Relaxed surfaces of Ti3O (P-31c)

Miller indices refer to the conventional cell with roughly a = 5.2 Å, c = 9.6 Å. A slab's termination, or an adsorbate's site, needn't be the most stable one. Unless it was free, the lattice is the bulk crystal's, which may come from another functional.

A (11-22) slab (16 O and 48 Ti atoms), relaxed in RPBE:
64
Lattice="9.0026 0 0 0 10.9047 0 0 0 21.8937" pbc="T T F"
O 4.482 0.862 7.316
O 7.527 0.875 7.33
O 0.019 6.314 7.316
O 5.977 6.328 7.33
Ti 1.494 4.794 7.458
Ti 4.476 4.814 7.462
Ti 7.502 4.887 7.469
Ti 3.008 10.247 7.458
Ti 0.026 10.266 7.462
Ti 6.002 10.339 7.469
Ti 3.087 2.354 7.746
Ti 1.414 7.806 7.746
Ti 5.995 2.338 7.82
Ti 8.918 2.375 7.753
Ti 4.586 7.827 7.753
Ti 7.509 7.79 7.82
Ti 4.475 0.596 9.613
Ti 7.523 0.582 9.598
Ti 0.026 6.049 9.613
Ti 5.98 6.034 9.598
Ti 1.502 0.617 9.656
Ti 3 6.069 9.656
O 0.01 2.12 9.817
O 2.985 2.124 9.82
O 1.516 7.576 9.82
O 4.491 7.573 9.817
Ti 1.503 3.641 9.961
Ti 4.457 3.641 9.984
Ti 7.543 3.644 9.981
Ti 0.044 9.093 9.984
Ti 2.998 9.093 9.961
Ti 5.961 9.097 9.981
Ti 3.041 1.808 11.913
Ti 6.005 1.812 11.933
Ti 8.958 1.811 11.91
Ti 1.46 7.26 11.913
Ti 4.545 7.264 11.91
Ti 7.499 7.264 11.933
O 4.512 3.332 12.076
O 7.486 3.328 12.073
O 6.018 8.781 12.073
O 8.992 8.784 12.076
Ti 6.003 4.836 12.237
Ti 7.501 10.288 12.237
Ti 3.022 4.871 12.296
Ti 8.976 4.856 12.281
Ti 1.479 10.323 12.296
Ti 4.527 10.308 12.281
Ti 1.494 3.114 14.073
Ti 4.417 3.078 14.141
Ti 7.589 3.099 14.147
Ti 0.085 8.53 14.141
Ti 3.007 8.567 14.073
Ti 5.915 8.551 14.147
Ti 3.001 0.566 14.424
Ti 8.977 0.638 14.432
Ti 5.995 0.658 14.436
Ti 1.5 6.018 14.424
Ti 4.527 6.091 14.432
Ti 7.509 6.111 14.436
O 3.025 4.577 14.564
O 8.983 4.59 14.578
O 1.476 10.03 14.564
O 4.521 10.043 14.578

A (11-22) slab with H added as an adsorbate (1 H, 16 O and 48 Ti atoms), relaxed in RPBE with the first 32 atoms held:
65
Lattice="9.0026 0 0 0 10.9047 0 0 0 21.8937" pbc="T T F"
O 4.482 0.862 6.066
O 7.527 0.875 6.08
O 0.019 6.314 6.066
O 5.977 6.328 6.08
Ti 1.494 4.794 6.208
Ti 4.476 4.814 6.212
Ti 7.502 4.887 6.219
Ti 3.008 10.247 6.208
Ti 0.026 10.266 6.212
Ti 6.002 10.339 6.219
Ti 3.087 2.354 6.496
Ti 8.918 2.375 6.503
Ti 1.414 7.806 6.496
Ti 4.586 7.827 6.503
Ti 5.995 2.338 6.57
Ti 7.509 7.79 6.57
Ti 7.523 0.582 8.348
Ti 5.98 6.034 8.348
Ti 1.502 0.617 8.406
Ti 4.475 0.596 8.363
Ti 0.026 6.049 8.363
Ti 3 6.069 8.406
O 0.01 2.12 8.567
O 2.985 2.124 8.57
O 1.516 7.576 8.57
O 4.491 7.573 8.567
Ti 1.503 3.641 8.711
Ti 4.457 3.641 8.734
Ti 7.543 3.644 8.731
Ti 0.044 9.093 8.734
Ti 2.998 9.093 8.711
Ti 5.961 9.097 8.731
Ti 3.037 1.806 10.654
Ti 6.003 1.805 10.689
Ti 8.965 1.801 10.657
Ti 1.464 7.256 10.659
Ti 4.546 7.258 10.658
Ti 7.5 7.263 10.68
O 4.515 3.326 10.822
O 7.492 3.326 10.83
O 6.017 8.777 10.823
O 8.99 8.779 10.824
Ti 6.008 4.828 10.993
Ti 3.029 4.866 11.049
Ti 8.983 4.854 11.022
Ti 1.479 10.313 11.039
Ti 4.523 10.305 11.027
Ti 7.5 10.284 10.989
Ti 1.495 3.108 12.822
Ti 3.006 8.563 12.816
Ti 4.402 3.069 12.883
Ti 7.583 3.077 12.891
Ti 0.078 8.521 12.889
Ti 5.917 8.542 12.896
Ti 2.991 0.568 13.167
Ti 5.98 0.635 13.215
Ti 8.974 0.61 13.2
Ti 1.496 6.012 13.169
Ti 4.522 6.087 13.187
Ti 7.499 6.09 13.178
O 3.018 4.572 13.317
O 8.978 4.584 13.302
O 1.466 10.038 13.301
O 4.517 10.051 13.315
H 7.488 1.539 14.106

A (11-22) slab with H added as an adsorbate (1 H, 16 O and 48 Ti atoms), relaxed in RPBE with the first 32 atoms held:
65
Lattice="9.0026 0 0 0 10.9047 0 0 0 21.8937" pbc="T T F"
O 4.482 0.862 6.066
O 7.527 0.875 6.08
O 0.019 6.314 6.066
O 5.977 6.328 6.08
Ti 1.494 4.794 6.208
Ti 4.476 4.814 6.212
Ti 7.502 4.887 6.219
Ti 3.008 10.247 6.208
Ti 0.026 10.266 6.212
Ti 6.002 10.339 6.219
Ti 3.087 2.354 6.496
Ti 8.918 2.375 6.503
Ti 1.414 7.806 6.496
Ti 4.586 7.827 6.503
Ti 5.995 2.338 6.57
Ti 7.509 7.79 6.57
Ti 7.523 0.582 8.348
Ti 5.98 6.034 8.348
Ti 1.502 0.617 8.406
Ti 4.475 0.596 8.363
Ti 0.026 6.049 8.363
Ti 3 6.069 8.406
O 0.01 2.12 8.567
O 2.985 2.124 8.57
O 1.516 7.576 8.57
O 4.491 7.573 8.567
Ti 1.503 3.641 8.711
Ti 4.457 3.641 8.734
Ti 7.543 3.644 8.731
Ti 0.044 9.093 8.734
Ti 2.998 9.093 8.711
Ti 5.961 9.097 8.731
Ti 3.014 1.816 10.668
Ti 6 1.822 10.681
Ti 8.972 1.808 10.661
Ti 1.462 7.25 10.654
Ti 4.548 7.263 10.658
Ti 7.506 7.261 10.671
O 4.507 3.332 10.832
O 7.487 3.328 10.842
O 6.026 8.781 10.817
O 8.995 8.782 10.823
Ti 6.002 4.841 10.982
Ti 8.988 4.846 11.033
Ti 3.031 4.868 11.046
Ti 1.494 10.306 11.033
Ti 4.535 10.311 11.022
Ti 7.503 10.297 10.985
Ti 3.017 8.561 12.819
Ti 1.472 3.121 12.945
Ti 4.415 3.075 12.893
Ti 7.621 3.056 12.909
Ti 0.084 8.527 12.881
Ti 5.927 8.55 12.889
Ti 0.042 0.63 13.203
Ti 3.027 0.553 13.161
Ti 6.021 0.641 13.176
Ti 1.522 6.031 13.168
Ti 4.537 6.089 13.182
Ti 7.506 6.114 13.166
O 3.028 4.564 13.322
O 8.982 4.682 13.304
O 1.49 10.026 13.3
O 4.537 10.038 13.328
H 0.028 2.299 14.056

A (11-22) slab with Cl added as an adsorbate (1 Cl, 16 O and 48 Ti atoms), relaxed in RPBE with the first 32 atoms held:
65
Lattice="9.0026 0 0 0 10.9047 0 0 0 21.8937" pbc="T T F"
O 4.482 0.862 6.066
O 7.527 0.875 6.08
O 0.019 6.314 6.066
O 5.977 6.328 6.08
Ti 1.494 4.794 6.208
Ti 4.476 4.814 6.212
Ti 7.502 4.887 6.219
Ti 3.008 10.247 6.208
Ti 0.026 10.266 6.212
Ti 6.002 10.339 6.219
Ti 3.087 2.354 6.496
Ti 8.918 2.375 6.503
Ti 1.414 7.806 6.496
Ti 4.586 7.827 6.503
Ti 5.995 2.338 6.57
Ti 7.509 7.79 6.57
Ti 7.523 0.582 8.348
Ti 5.98 6.034 8.348
Ti 1.502 0.617 8.406
Ti 4.475 0.596 8.363
Ti 0.026 6.049 8.363
Ti 3 6.069 8.406
O 0.01 2.12 8.567
O 2.985 2.124 8.57
O 1.516 7.576 8.57
O 4.491 7.573 8.567
Ti 1.503 3.641 8.711
Ti 4.457 3.641 8.734
Ti 7.543 3.644 8.731
Ti 0.044 9.093 8.734
Ti 2.998 9.093 8.711
Ti 5.961 9.097 8.731
Ti 3.034 1.803 10.655
Ti 5.998 1.802 10.697
Ti 8.958 1.801 10.662
Ti 1.466 7.255 10.652
Ti 4.548 7.253 10.653
Ti 7.502 7.264 10.673
O 4.514 3.322 10.814
O 7.481 3.322 10.812
O 6.019 8.777 10.821
O 8.987 8.779 10.823
Ti 6.005 4.829 11
Ti 3.029 4.868 11.048
Ti 8.967 4.854 11.032
Ti 1.475 10.312 11.035
Ti 4.52 10.3 11.021
Ti 7.496 10.29 11.019
Ti 1.496 3.103 12.79
Ti 3.004 8.551 12.8
Ti 4.362 3.067 12.865
Ti 7.589 3.121 12.858
Ti 0.092 8.501 12.879
Ti 5.901 8.519 12.886
Ti 0.049 0.598 13.246
Ti 2.993 0.571 13.163
Ti 5.913 0.61 13.249
Ti 1.489 6.011 13.169
Ti 4.512 6.083 13.187
Ti 7.491 6.079 13.169
O 3.01 4.576 13.315
O 8.995 4.589 13.31
O 1.482 10.016 13.297
O 4.503 10.025 13.309
Cl 7.486 1.55 14.922

A (11-22) slab with Cl added as an adsorbate (1 Cl, 16 O and 48 Ti atoms), relaxed in RPBE with the first 32 atoms held:
65
Lattice="9.0026 0 0 0 10.9047 0 0 0 21.8937" pbc="T T F"
O 4.482 0.862 6.066
O 7.527 0.875 6.08
O 0.019 6.314 6.066
O 5.977 6.328 6.08
Ti 1.494 4.794 6.208
Ti 4.476 4.814 6.212
Ti 7.502 4.887 6.219
Ti 3.008 10.247 6.208
Ti 0.026 10.266 6.212
Ti 6.002 10.339 6.219
Ti 3.087 2.354 6.496
Ti 8.918 2.375 6.503
Ti 1.414 7.806 6.496
Ti 4.586 7.827 6.503
Ti 5.995 2.338 6.57
Ti 7.509 7.79 6.57
Ti 7.523 0.582 8.348
Ti 5.98 6.034 8.348
Ti 1.502 0.617 8.406
Ti 4.475 0.596 8.363
Ti 0.026 6.049 8.363
Ti 3 6.069 8.406
O 0.01 2.12 8.567
O 2.985 2.124 8.57
O 1.516 7.576 8.57
O 4.491 7.573 8.567
Ti 1.503 3.641 8.711
Ti 4.457 3.641 8.734
Ti 7.543 3.644 8.731
Ti 0.044 9.093 8.734
Ti 2.998 9.093 8.711
Ti 5.961 9.097 8.731
Ti 3.043 1.814 10.661
Ti 6.004 1.808 10.692
Ti 8.958 1.805 10.66
Ti 1.452 7.259 10.663
Ti 4.554 7.267 10.659
Ti 7.505 7.27 10.688
O 4.515 3.331 10.824
O 7.487 3.321 10.817
O 6.02 8.784 10.836
O 8.994 8.787 10.845
Ti 6.01 4.831 10.981
Ti 8.985 4.84 11.018
Ti 3.033 4.876 11.048
Ti 1.471 10.331 11.035
Ti 4.539 10.32 11.025
Ti 7.502 10.288 10.953
Ti 1.505 3.115 12.819
Ti 3.011 8.568 12.796
Ti 4.429 3.083 12.892
Ti 7.58 3.097 12.89
Ti 0.051 8.556 12.924
Ti 5.952 8.566 12.921
Ti 3.001 0.579 13.171
Ti 6.02 0.629 13.211
Ti 8.954 0.617 13.202
Ti 1.494 6.018 13.163
Ti 4.542 6.095 13.177
Ti 7.513 6.091 13.157
O 3.034 4.587 13.304
O 8.989 4.582 13.312
O 1.52 10.027 13.279
O 4.484 10.041 13.289
Cl 7.511 9.923 14.754

A (11-22) slab with OH added as an adsorbate (1 H, 17 O and 48 Ti atoms), relaxed in RPBE with the first 32 atoms held:
66
Lattice="9.0026 0 0 0 10.9047 0 0 0 21.8937" pbc="T T F"
O 4.482 0.862 6.066
O 7.527 0.875 6.08
O 0.019 6.314 6.066
O 5.977 6.328 6.08
Ti 1.494 4.794 6.208
Ti 4.476 4.814 6.212
Ti 7.502 4.887 6.219
Ti 3.008 10.247 6.208
Ti 0.026 10.266 6.212
Ti 6.002 10.339 6.219
Ti 3.087 2.354 6.496
Ti 8.918 2.375 6.503
Ti 1.414 7.806 6.496
Ti 4.586 7.827 6.503
Ti 5.995 2.338 6.57
Ti 7.509 7.79 6.57
Ti 7.523 0.582 8.348
Ti 5.98 6.034 8.348
Ti 1.502 0.617 8.406
Ti 4.475 0.596 8.363
Ti 0.026 6.049 8.363
Ti 3 6.069 8.406
O 0.01 2.12 8.567
O 2.985 2.124 8.57
O 1.516 7.576 8.57
O 4.491 7.573 8.567
Ti 1.503 3.641 8.711
Ti 4.457 3.641 8.734
Ti 7.543 3.644 8.731
Ti 0.044 9.093 8.734
Ti 2.998 9.093 8.711
Ti 5.961 9.097 8.731
Ti 3.037 1.803 10.652
Ti 6.003 1.811 10.678
Ti 8.956 1.805 10.653
Ti 1.461 7.255 10.658
Ti 4.545 7.253 10.668
Ti 7.504 7.259 10.698
O 4.515 3.328 10.822
O 7.484 3.325 10.821
O 6.019 8.784 10.818
O 8.985 8.777 10.811
Ti 6.006 4.837 11.015
Ti 8.982 4.848 11.02
Ti 3.024 4.86 11.037
Ti 1.469 10.322 11.047
Ti 4.53 10.312 11.02
Ti 7.5 10.287 10.991
Ti 1.497 3.1 12.8
Ti 2.993 8.554 12.777
Ti 4.412 3.049 12.882
Ti 7.597 3.068 12.89
Ti 0.14 8.533 12.864
Ti 5.91 8.547 12.861
Ti 3.014 0.557 13.164
Ti 6.014 0.623 13.179
Ti 8.987 0.628 13.186
Ti 1.507 6.021 13.169
Ti 4.474 6.034 13.236
Ti 7.562 6.063 13.226
O 3.018 4.568 13.292
O 8.995 4.584 13.301
O 1.496 10.031 13.315
O 4.521 10.023 13.301
O 6.018 6.916 14.316
H 6.051 7.111 15.268

A (11-22) slab (16 O and 48 Ti atoms), relaxed in r2SCAN:
64
Lattice="8.8901 0 0 0 10.7689 0 0 0 21.8078" pbc="T T F"
O 4.429 0.851 7.357
O 7.429 0.861 7.362
Ti 4.419 4.752 7.45
O 0.016 6.235 7.357
O 5.906 6.245 7.362
Ti 0.026 10.136 7.45
Ti 1.473 4.733 7.451
Ti 7.409 4.818 7.459
Ti 2.972 10.117 7.451
Ti 5.926 10.202 7.459
Ti 3.046 2.333 7.737
Ti 8.807 2.351 7.743
Ti 1.399 7.718 7.737
Ti 4.528 7.736 7.743
Ti 5.922 2.318 7.832
Ti 7.413 7.703 7.832
Ti 1.484 0.614 9.639
Ti 4.416 0.591 9.589
Ti 7.436 0.57 9.572
Ti 0.029 5.975 9.589
Ti 2.961 5.998 9.639
Ti 5.899 5.955 9.572
O 0.012 2.092 9.788
O 2.947 2.096 9.792
O 1.498 7.481 9.792
O 4.433 7.477 9.788
Ti 1.484 3.593 9.932
Ti 2.961 8.977 9.932
Ti 4.394 3.598 9.955
Ti 7.454 3.599 9.951
Ti 0.051 8.983 9.955
Ti 5.881 8.984 9.951
Ti 3.009 1.785 11.857
Ti 5.929 1.792 11.876
Ti 8.839 1.786 11.853
Ti 1.436 7.17 11.857
Ti 4.496 7.171 11.853
Ti 7.406 7.176 11.876
O 4.457 3.292 12.02
O 7.392 3.288 12.016
O 5.943 8.673 12.016
O 8.878 8.677 12.02
Ti 2.991 4.814 12.235
Ti 5.929 4.771 12.169
Ti 8.862 4.794 12.219
Ti 1.454 10.199 12.235
Ti 4.474 10.178 12.219
Ti 7.406 10.155 12.169
Ti 1.477 3.066 13.976
Ti 2.968 8.45 13.976
Ti 4.362 3.033 14.064
Ti 7.491 3.051 14.07
Ti 0.083 8.418 14.064
Ti 5.844 8.436 14.07
Ti 2.964 0.567 14.349
Ti 1.481 5.951 14.349
Ti 8.864 0.633 14.358
Ti 5.918 0.652 14.357
O 2.984 4.524 14.446
Ti 4.471 6.017 14.358
Ti 7.417 6.036 14.357
O 1.461 9.908 14.446
O 8.874 4.534 14.451
O 4.461 9.918 14.451

A (11-22) slab with F added as an adsorbate (1 F, 16 O and 48 Ti atoms), relaxed in r2SCAN with the first 32 atoms held:
65
Lattice="8.8901 0 0 0 10.7689 0 0 0 21.8078" pbc="T T F"
O 4.429 0.851 6.107
O 7.429 0.861 6.112
O 0.016 6.235 6.107
O 5.906 6.245 6.112
Ti 1.473 4.733 6.201
Ti 4.419 4.752 6.2
Ti 7.409 4.818 6.209
Ti 0.026 10.136 6.2
Ti 2.972 10.117 6.201
Ti 5.926 10.202 6.209
Ti 3.046 2.333 6.487
Ti 8.807 2.351 6.493
Ti 1.399 7.718 6.487
Ti 4.528 7.736 6.493
Ti 5.922 2.318 6.582
Ti 7.413 7.703 6.582
Ti 4.416 0.591 8.339
Ti 7.436 0.57 8.322
Ti 0.029 5.975 8.339
Ti 5.899 5.955 8.322
Ti 1.484 0.614 8.389
Ti 2.961 5.998 8.389
O 0.012 2.092 8.538
O 2.947 2.096 8.542
O 1.498 7.481 8.542
O 4.433 7.477 8.538
Ti 1.484 3.593 8.682
Ti 4.394 3.598 8.705
Ti 7.454 3.599 8.701
Ti 0.051 8.983 8.705
Ti 2.961 8.977 8.682
Ti 5.881 8.984 8.701
Ti 3.006 1.781 10.599
Ti 5.928 1.792 10.621
Ti 8.837 1.78 10.598
Ti 1.438 7.167 10.602
Ti 4.497 7.163 10.611
Ti 7.409 7.171 10.643
O 4.461 3.288 10.766
O 7.39 3.285 10.764
O 5.944 8.677 10.764
O 8.87 8.669 10.758
Ti 5.931 4.77 10.948
Ti 7.403 10.153 10.93
Ti 2.993 4.804 10.978
Ti 8.866 4.788 10.962
Ti 1.443 10.197 10.99
Ti 4.475 10.182 10.958
Ti 1.479 3.057 12.709
Ti 2.958 8.445 12.695
Ti 4.356 3.01 12.805
Ti 7.5 3.025 12.815
Ti 0.137 8.421 12.788
Ti 5.831 8.433 12.79
Ti 2.975 0.56 13.093
Ti 5.933 0.623 13.1
Ti 8.875 0.626 13.114
Ti 1.489 5.953 13.091
Ti 4.43 5.963 13.142
Ti 7.462 5.991 13.139
O 2.979 4.519 13.179
O 8.885 4.532 13.181
O 1.48 9.908 13.205
O 4.463 9.905 13.18
F 5.949 6.835 14.185

A (11-22) slab with N added as an adsorbate (1 N, 16 O and 48 Ti atoms), relaxed in RPBE with the first 32 atoms held:
65
Lattice="9.0026 0 0 0 10.9047 0 0 0 21.8937" pbc="T T F"
O 4.482 0.862 6.066
O 7.527 0.875 6.08
O 0.019 6.314 6.066
O 5.977 6.328 6.08
Ti 1.494 4.794 6.208
Ti 4.476 4.814 6.212
Ti 7.502 4.887 6.219
Ti 3.008 10.247 6.208
Ti 0.026 10.266 6.212
Ti 6.002 10.339 6.219
Ti 3.087 2.354 6.496
Ti 8.918 2.375 6.503
Ti 1.414 7.806 6.496
Ti 4.586 7.827 6.503
Ti 5.995 2.338 6.57
Ti 7.509 7.79 6.57
Ti 7.523 0.582 8.348
Ti 5.98 6.034 8.348
Ti 1.502 0.617 8.406
Ti 4.475 0.596 8.363
Ti 0.026 6.049 8.363
Ti 3 6.069 8.406
O 0.01 2.12 8.567
O 2.985 2.124 8.57
O 1.516 7.576 8.57
O 4.491 7.573 8.567
Ti 1.503 3.641 8.711
Ti 4.457 3.641 8.734
Ti 7.543 3.644 8.731
Ti 0.044 9.093 8.734
Ti 2.998 9.093 8.711
Ti 5.961 9.097 8.731
Ti 3.049 1.796 10.672
Ti 5.996 1.776 10.666
Ti 8.947 1.803 10.669
Ti 1.467 7.271 10.662
Ti 4.539 7.253 10.665
Ti 7.502 7.258 10.69
O 4.519 3.329 10.829
O 7.47 3.325 10.821
O 6.018 8.766 10.819
O 8.986 8.775 10.819
Ti 5.999 4.84 10.995
Ti 3.014 4.873 11.029
Ti 8.978 4.864 11.012
Ti 4.515 10.278 11.023
Ti 7.497 10.273 10.991
Ti 1.463 10.322 11.054
Ti 1.49 3.121 12.822
Ti 2.993 8.585 12.832
Ti 4.49 3.18 12.89
Ti 7.499 3.178 12.889
Ti 0.086 8.556 12.887
Ti 5.92 8.551 12.891
Ti 5.994 0.635 13.149
Ti 3.004 0.549 13.167
Ti 8.961 0.621 13.182
N 5.994 4.587 13.233
Ti 1.484 6.037 13.165
Ti 4.522 6.02 13.208
Ti 7.467 6.015 13.199
O 2.986 4.589 13.297
O 8.996 4.596 13.305
O 1.474 10.04 13.326
O 4.517 10.031 13.32

A (11-22) slab with N added as an adsorbate (1 N, 16 O and 48 Ti atoms), relaxed in RPBE with the first 32 atoms held:
65
Lattice="9.0026 0 0 0 10.9047 0 0 0 21.8937" pbc="T T F"
O 4.482 0.862 6.066
O 7.527 0.875 6.08
O 0.019 6.314 6.066
O 5.977 6.328 6.08
Ti 1.494 4.794 6.208
Ti 4.476 4.814 6.212
Ti 7.502 4.887 6.219
Ti 3.008 10.247 6.208
Ti 0.026 10.266 6.212
Ti 6.002 10.339 6.219
Ti 3.087 2.354 6.496
Ti 8.918 2.375 6.503
Ti 1.414 7.806 6.496
Ti 4.586 7.827 6.503
Ti 5.995 2.338 6.57
Ti 7.509 7.79 6.57
Ti 7.523 0.582 8.348
Ti 5.98 6.034 8.348
Ti 1.502 0.617 8.406
Ti 4.475 0.596 8.363
Ti 0.026 6.049 8.363
Ti 3 6.069 8.406
O 0.01 2.12 8.567
O 2.985 2.124 8.57
O 1.516 7.576 8.57
O 4.491 7.573 8.567
Ti 1.503 3.641 8.711
Ti 4.457 3.641 8.734
Ti 7.543 3.644 8.731
Ti 0.044 9.093 8.734
Ti 2.998 9.093 8.711
Ti 5.961 9.097 8.731
Ti 3.05 1.796 10.654
Ti 6.002 1.809 10.671
Ti 8.952 1.805 10.652
Ti 1.458 7.26 10.661
Ti 4.548 7.259 10.67
Ti 7.496 7.267 10.713
O 4.513 3.331 10.828
O 7.483 3.328 10.824
O 6.013 8.803 10.835
O 8.98 8.777 10.808
Ti 6.003 4.845 10.998
Ti 3.02 4.867 11.044
Ti 8.974 4.855 11.03
Ti 4.52 10.308 11.005
Ti 7.502 10.288 10.99
Ti 1.46 10.325 11.054
Ti 1.496 3.091 12.806
Ti 2.976 8.555 12.761
Ti 4.406 3.056 12.886
Ti 7.601 3.071 12.89
Ti 0.148 8.533 12.864
Ti 5.915 8.477 12.937
Ti 3.003 0.562 13.167
Ti 8.978 0.63 13.182
Ti 5.991 0.657 13.175
Ti 1.491 6.019 13.168
O 4.532 10.037 13.25
O 3.002 4.553 13.298
O 8.998 4.559 13.307
Ti 4.502 6.065 13.282
Ti 7.509 6.085 13.276
O 1.497 10.035 13.324
N 6.014 6.93 14.1

A (2-1-14) slab (24 O and 72 Ti atoms), relaxed in r2SCAN:
96
Lattice="8.8901 0 0 0 13.9643 0 0 0 23.9167" pbc="T T F"
Ti 7.443 1.63 7.54
Ti 4.465 1.663 7.51
Ti 1.447 8.613 7.54
Ti 4.425 8.645 7.51
Ti 1.445 1.788 7.571
Ti 7.446 8.771 7.571
O 1.527 6.65 7.717
O 4.398 6.692 7.694
O 7.363 13.632 7.717
O 4.492 13.674 7.694
Ti 1.372 4.678 7.878
Ti 4.531 4.703 7.889
Ti 4.359 11.685 7.889
Ti 7.518 11.66 7.878
Ti 7.44 4.414 7.962
Ti 1.45 11.396 7.962
Ti 0.01 6.853 9.121
Ti 5.924 6.887 9.086
Ti 8.88 13.835 9.121
Ti 2.966 13.87 9.086
Ti 2.964 6.726 9.179
Ti 5.926 13.708 9.179
O 5.961 4.771 9.334
O 2.93 11.754 9.334
O 8.88 4.769 9.385
O 0.01 11.752 9.385
Ti 0.052 2.689 9.629
Ti 5.887 2.664 9.574
Ti 2.967 2.834 9.566
Ti 3.003 9.646 9.574
Ti 8.838 9.671 9.629
Ti 5.923 9.816 9.566
Ti 7.393 5.015 10.818
Ti 1.497 11.998 10.818
Ti 1.387 4.997 10.921
Ti 4.547 4.999 10.855
Ti 4.343 11.981 10.855
Ti 7.503 11.979 10.921
O 1.502 2.927 11.11
O 4.448 2.933 11.089
O 4.442 9.915 11.089
O 7.388 9.909 11.11
Ti 1.476 0.841 11.3
Ti 7.422 0.81 11.34
Ti 4.463 0.859 11.281
Ti 1.468 7.792 11.34
Ti 4.427 7.841 11.281
Ti 7.414 7.823 11.3
Ti 0.018 3.109 12.636
Ti 5.921 3.127 12.617
Ti 2.977 3.157 12.577
Ti 2.969 10.109 12.617
Ti 5.913 10.14 12.577
Ti 8.872 10.091 12.636
O 0.003 1.035 12.827
O 5.947 1.04 12.807
O 2.943 8.023 12.807
O 8.887 8.017 12.827
Ti 3.058 5.953 12.995
Ti 5.832 12.935 12.995
Ti 5.942 5.934 13.099
Ti 8.788 5.951 13.062
Ti 0.102 12.933 13.062
Ti 2.948 12.916 13.099
Ti 1.442 1.304 14.343
Ti 4.497 1.278 14.288
Ti 4.393 8.26 14.288
Ti 7.448 8.286 14.343
Ti 7.412 1.133 14.351
Ti 1.478 8.115 14.351
O 4.455 6.18 14.532
O 4.435 13.162 14.532
O 7.375 6.178 14.583
O 1.515 13.16 14.583
Ti 1.481 4.224 14.738
Ti 7.409 11.206 14.738
Ti 4.435 4.097 14.796
Ti 7.411 4.062 14.83
Ti 1.479 11.044 14.83
Ti 4.456 11.079 14.796
Ti 8.804 6.246 16.028
Ti 3.073 6.271 16.039
Ti 5.895 6.535 15.955
Ti 0.086 13.228 16.028
Ti 5.818 13.254 16.039
Ti 2.995 13.517 15.955
O 0.047 4.258 16.223
O 2.918 4.3 16.199
O 8.843 11.24 16.223
O 5.972 11.282 16.199
Ti 5.89 2.179 16.345
Ti 3 9.161 16.345
Ti 0.02 2.305 16.407
Ti 2.998 2.337 16.377
Ti 5.892 9.319 16.377
Ti 8.871 9.287 16.407

A (21-32) slab (28 O and 84 Ti atoms), relaxed in r2SCAN:
112
Lattice="10.7689 0 0 -4.8928 12.6678 0 0 0 25.4954" pbc="T T F"
O 6.42 6.489 7.407
Ti 5.638 4.665 7.534
Ti -2.289 10.982 7.545
Ti 4.074 2.035 7.65
Ti 7.009 8.364 7.683
Ti 6.685 1.977 7.938
O 7.483 3.907 7.893
O -0.383 10.268 7.891
Ti -1.019 8.326 7.998
Ti 0.295 12.191 8.226
Ti 8.138 5.909 8.343
O 0.89 7.593 8.355
Ti 0.173 5.62 8.482
Ti 3.044 12.037 8.524
Ti 9.299 3.326 8.68
Ti 1.451 9.599 8.789
Ti 1.383 3.038 8.999
Ti 4.339 9.398 9.03
O 4.93 11.369 8.977
Ti -0.165 0.606 9.188
Ti 2.713 7.013 9.178
Ti 5.539 6.692 9.374
Ti 2.659 0.309 9.48
O 3.289 2.344 9.511
O 6.221 8.689 9.539
Ti -3.918 10.68 9.59
Ti 3.971 4.326 9.695
Ti 6.801 4.005 10.01
Ti -1.067 10.358 10.01
Ti 5.187 1.676 10.22
Ti -2.656 8.072 10.246
O -0.36 12.341 10.178
Ti 0.183 7.653 10.478
Ti 8 1.377 10.554
O 8.706 3.341 10.662
Ti -1.333 5.299 10.783
Ti 1.529 11.732 10.786
Ti 4.292 11.41 11.047
Ti 1.431 5.068 11.074
O 9.905 0.722 11.16
Ti -0.15 2.695 11.243
O 2.099 7.05 11.167
Ti 2.795 9.012 11.299
Ti 2.6 2.44 11.546
Ti 5.573 8.725 11.556
O 3.317 4.411 11.704
Ti 1.044 0.074 11.8
Ti 4.015 6.392 11.757
Ti 6.798 6.1 12.106
Ti -1.074 12.4 12.116
O 7.468 8.089 12.229
Ti 5.21 3.786 12.332
Ti -2.605 10.078 12.364
Ti 7.968 3.45 12.612
O -2.067 5.438 12.738
Ti 0.169 9.768 12.67
Ti -1.392 7.436 12.826
O 0.844 11.766 12.758
Ti 6.47 1.087 12.883
Ti 1.382 7.127 13.131
Ti 9.228 0.75 13.164
O 2.078 9.115 13.266
Ti -0.149 4.804 13.38
Ti 2.748 11.104 13.389
Ti 2.625 4.463 13.696
Ti 5.531 10.812 13.739
O 0.353 0.126 13.792
Ti 1.07 2.096 13.949
Ti 3.973 8.479 13.939
Ti 6.751 8.193 14.196
Ti 3.819 1.841 14.253
O 4.533 3.815 14.336
O -3.322 10.155 14.328
Ti 5.253 5.795 14.449
Ti -2.654 12.136 14.421
Ti 8.017 5.473 14.709
Ti 0.11 11.906 14.713
O 5.733 1.195 14.834
Ti 6.438 3.16 14.941
Ti -1.406 9.552 15.017
Ti 1.433 9.132 15.249
Ti 9.251 2.861 15.276
O -0.863 4.864 15.318
Ti 7.637 0.532 15.485
Ti -0.157 6.847 15.485
Ti 10.468 0.211 15.8
Ti 2.695 6.524 15.906
O 0.38 2.192 15.985
Ti 1.011 4.227 16.015
O 3.324 8.515 15.956
Ti 4.007 10.513 16.121
Ti 3.834 3.93 16.308
Ti -3.936 10.192 16.317
Ti 2.287 1.499 16.497
O 4.615 5.835 16.518
Ti 5.207 7.807 16.465
Ti -2.674 7.605 16.707
Ti 5.139 1.211 16.815
Ti 6.502 5.168 16.971
Ti -1.397 11.584 17.013
O -2.113 9.612 17.14
Ti 1.408 11.296 17.152
Ti -1.518 5.014 17.27
Ti -0.204 8.879 17.498
O 6.955 0.63 17.602
Ti 7.753 2.56 17.557
O -0.84 6.937 17.605
Ti -0.404 2.502 17.845
Ti 2.536 8.841 17.813
Ti 1.066 6.223 17.95
Ti 3.908 12.54 17.961
O 3.126 10.716 18.089
